Relaxed crystal structures

BaCuV2O7 (Pnma), relaxed in r2SCAN+U:
{"group": "Pnma", "cell": {"a": 15.082, "b": 5.509, "c": 7.491}, "sites": [["Ba", "4c", 0.2007, 0.25, 0.117], ["Cu", "4c", 0.1326, 0.25, 0.6142], ["V", "4c", 0.3936, 0.25, 0.8569], ["V", "4c", 0.4097, 0.25, 0.3867], ["O", "4c", 0.0173, 0.25, 0.1389], ["O", "4c", 0.3739, 0.25, 0.6189], ["O", "4c", 0.4958, 0.25, 0.92], ["O", "8d", 0.1419, 0.5002, 0.7985], ["O", "8d", 0.1628, 0.5003, 0.4366]]}

Cu2VO3(AsO4) (Cm), relaxed in r2SCAN+U:
{"group": "Cm", "cell": {"a": 7.121, "b": 8.221, "c": 4.983, "beta": 110.54}, "sites": [["Cu", "4b", 0, 0.1851, 0], ["V", "2a", 0.3318, 0, 0.5382], ["As", "2a", 0.7569, 0, 0.356], ["O", "2a", 0.111, 0, 0.235], ["O", "2a", 0.5281, 0, 0.3986], ["O", "2a", 0.9323, 0, 0.6864], ["O", "4b", 0.2532, 0.3294, 0.1638], ["O", "4b", 0.3452, 0.1638, 0.7361]]}

CuV5O12 (C2/m), relaxed in r2SCAN+U:
{"group": "C2/m", "cell": {"a": 9.259, "b": 6.171, "c": 7.892, "beta": 120.78}, "sites": [["Cu", "2a", 0, 0, 0], ["V", "2c", 0, 0, 0.5], ["V", "4i", 0.3087, 0, 0.3843], ["V", "4i", 0.3266, 0, 0.8614], ["O", "4i", 0.111, 0, 0.7753], ["O", "4i", 0.2249, 0, 0.5346], ["O", "4i", 0.4357, 0, 0.1059], ["O", "4h", 0, 0.3105, 0.5], ["O", "8j", 0.3297, 0.2973, 0.8176]]}

Cu2VO3(AsO4) (Cc), relaxed in r2SCAN+U:
{"group": "Cc", "cell": {"a": 7.641, "b": 8.079, "c": 9.983, "beta": 111.15}, "sites": [["Cu", "4a", 0.3094, 0.0706, 0.514], ["Cu", "4a", 0.6953, 0.0678, 0.983], ["V", "4a", 0.2122, 0.7774, 0.2772], ["As", "4a", 0.7543, 0.7647, 0.1998], ["O", "4a", -0.0272, 0.1536, 0.7253], ["O", "4a", 0.2153, 0.9222, 0.6261], ["O", "4a", 0.7201, 0.9024, 0.8557], ["O", "4a", 0.3643, 0.9053, 0.3968], ["O", "4a", 0.6121, 0.9099, 0.0955], ["O", "4a", 0.2324, 0.7475, 0.863], ["O", "4a", 0.7681, 0.7552, 0.6243]]}
